Relaxed structures: P63mc ZnO(10-10) on Pna21 MgSiN2(100)

2 cells of ZnO(10-10) on 1 of MgSiN2(100), with [0001] along [001]; the film is strained by −0.3% and −4.4% in the plane and +2.7% along its normal. The learned potential PET-MAD placed the film on the substrate, for up to three pairs of terminations. DFT then relaxed up to 6 Å on each side of the interface, with the rest of the substrate held and the rest of the film rigid, and the same atoms of each slab alone.

The interface (14 Mg, 28 N, 32 O, 14 Si and 32 Zn atoms), relaxed in r2SCAN+rVV10:
120
Lattice="4.9739 0 0 0 6.4453 0 0 0 53.76" pbc="T T F"
N 0.395 5.487 7.056
Mg 2.405 5.611 7.103
N 0.695 2.598 7.404
Si 2.312 2.469 7.618
N 3.196 3.856 7.848
Si 4.957 4.114 7.91
Mg 4.969 0.757 7.955
N 2.885 0.973 8.154
N 0.364 4.202 9.677
Si 2.409 0.785 9.883
Mg 2.485 4.057 9.854
N 0.696 0.611 9.969
N 3.193 5.838 10.498
Si 4.924 5.625 10.592
Mg 4.971 2.423 10.656
N 2.866 2.216 10.788
N 0.383 5.444 12.284
Mg 2.485 5.654 12.416
Si 2.422 2.414 12.487
N 0.694 2.606 12.6
N 3.18 3.839 13.114
Si 4.909 4.031 13.226
Mg 4.971 0.792 13.298
N 2.87 1.001 13.43
N 0.383 4.224 14.914
Mg 2.485 4.014 15.046
Si 2.422 0.809 15.117
N 0.694 0.616 15.23
N 3.18 5.829 15.744
Mg 4.971 2.431 15.928
Si 4.909 5.637 15.857
N 2.87 2.221 16.06
N 0.383 5.444 17.545
Si 2.422 2.414 17.748
Mg 2.485 5.654 17.676
N 0.694 2.606 17.86
N 3.18 3.839 18.375
Si 4.909 4.031 18.487
Mg 4.971 0.792 18.559
N 2.87 1.001 18.691
N 0.381 4.225 20.176
Mg 2.475 4.025 20.288
Si 2.427 0.818 20.383
N 0.699 0.605 20.506
N 3.184 5.827 20.994
Si 4.907 5.629 21.13
Mg 4.966 2.422 21.176
N 2.86 2.26 21.292
N 0.366 5.408 22.839
Mg 2.472 5.628 22.918
Si 2.415 2.359 22.998
N 0.684 2.591 23.107
N 3.158 3.812 23.703
Si 4.891 3.981 23.724
Mg 4.937 0.796 23.848
N 2.883 0.934 23.794
O 0.368 4.123 25.38
Zn 2.427 4.03 25.539
Zn 2.395 0.858 25.65
O 0.409 0.834 25.757
Zn 4.83 2.469 26.597
O 2.852 5.614 26.611
Zn 4.819 5.67 26.625
O 2.869 2.502 26.672
O 0.369 2.475 28.481
Zn 2.341 2.459 28.532
O 0.37 5.658 28.494
Zn 2.344 5.664 28.494
O 2.86 0.831 29.483
Zn 4.835 0.846 29.468
O 2.857 4.071 29.502
Zn 4.822 4.063 29.494
O 0.369 0.843 31.367
Zn 2.34 0.839 31.371
O 0.369 4.065 31.367
Zn 2.34 4.062 31.371
O 2.855 2.453 32.356
Zn 4.826 2.452 32.352
O 2.855 5.675 32.356
Zn 4.826 5.675 32.352
O 0.369 2.454 34.24
Zn 2.34 2.45 34.245
O 0.369 5.677 34.24
Zn 2.34 5.673 34.245
O 2.855 0.841 35.23
Zn 4.826 0.841 35.226
O 2.855 4.064 35.23
Zn 4.826 4.063 35.226
O 0.369 0.843 37.114
Zn 2.34 0.839 37.118
O 0.369 4.065 37.114
Zn 2.34 4.062 37.118
O 2.855 2.453 38.103
Zn 4.826 2.452 38.099
O 2.855 5.675 38.103
Zn 4.826 5.675 38.099
O 0.369 2.454 39.987
Zn 2.34 2.45 39.991
O 0.369 5.677 39.987
Zn 2.34 5.673 39.991
O 2.855 0.841 40.977
Zn 4.826 0.841 40.973
O 2.855 4.064 40.977
Zn 4.826 4.063 40.973
O 0.382 0.845 42.846
O 0.382 4.067 42.846
Zn 2.358 0.842 42.879
Zn 2.358 4.065 42.879
Zn 4.816 2.455 43.786
Zn 4.816 5.678 43.786
O 2.856 2.454 43.86
O 2.856 5.677 43.86
O 0.378 2.459 45.694
O 0.378 5.682 45.694
Zn 2.331 2.458 45.819
Zn 2.331 5.681 45.819
Zn 4.638 0.848 46.403
Zn 4.638 4.071 46.403
O 2.819 0.847 46.717
O 2.819 4.069 46.717

The strained slab of P63mc ZnO(10-10) alone (32 O and 32 Zn atoms), relaxed in r2SCAN+rVV10:
64
Lattice="4.9739 0 0 0 6.4453 0 0 0 34.56" pbc="T T F"
O 0.361 0.844 6.735
O 0.361 4.067 6.735
Zn 2.18 0.845 7.049
Zn 2.18 4.068 7.049
Zn 4.847 2.456 7.632
Zn 4.847 5.678 7.632
O 2.894 2.457 7.758
O 2.894 5.679 7.758
O 0.397 2.451 9.592
O 0.397 5.674 9.592
Zn 2.357 2.452 9.666
Zn 2.357 5.675 9.666
O 2.897 0.841 10.606
Zn 4.872 0.84 10.573
O 2.897 4.064 10.606
Zn 4.872 4.062 10.573
O 0.397 0.84 12.475
Zn 2.367 0.836 12.479
O 0.397 4.063 12.475
Zn 2.367 4.059 12.479
Zn 4.854 2.449 13.46
O 2.882 2.45 13.464
O 2.882 5.673 13.464
Zn 4.854 5.672 13.46
O 0.397 2.451 15.348
O 0.397 5.674 15.348
Zn 2.367 2.448 15.352
Zn 2.367 5.67 15.352
O 2.882 0.839 16.338
Zn 4.854 0.838 16.334
O 2.882 4.061 16.338
Zn 4.854 4.061 16.334
O 0.397 0.84 18.222
Zn 2.367 0.836 18.226
O 0.397 4.063 18.222
Zn 2.367 4.059 18.226
Zn 4.854 2.449 19.207
O 2.882 2.45 19.211
O 2.882 5.673 19.211
Zn 4.854 5.672 19.207
Zn 2.367 2.448 21.099
O 0.397 2.451 21.095
O 0.397 5.674 21.095
Zn 2.367 5.67 21.099
O 2.882 0.839 22.085
Zn 4.854 0.838 22.081
O 2.882 4.061 22.085
Zn 4.854 4.061 22.081
O 0.41 0.842 23.954
Zn 2.385 0.84 23.987
O 0.41 4.065 23.954
Zn 2.385 4.062 23.987
Zn 4.843 2.453 24.894
Zn 4.843 5.675 24.894
O 2.884 2.452 24.968
O 2.884 5.674 24.968
O 0.406 2.457 26.802
O 0.406 5.679 26.802
Zn 2.358 2.455 26.927
Zn 2.358 5.678 26.927
Zn 4.665 0.845 27.511
Zn 4.665 4.068 27.511
O 2.847 0.844 27.825
O 2.847 4.067 27.825
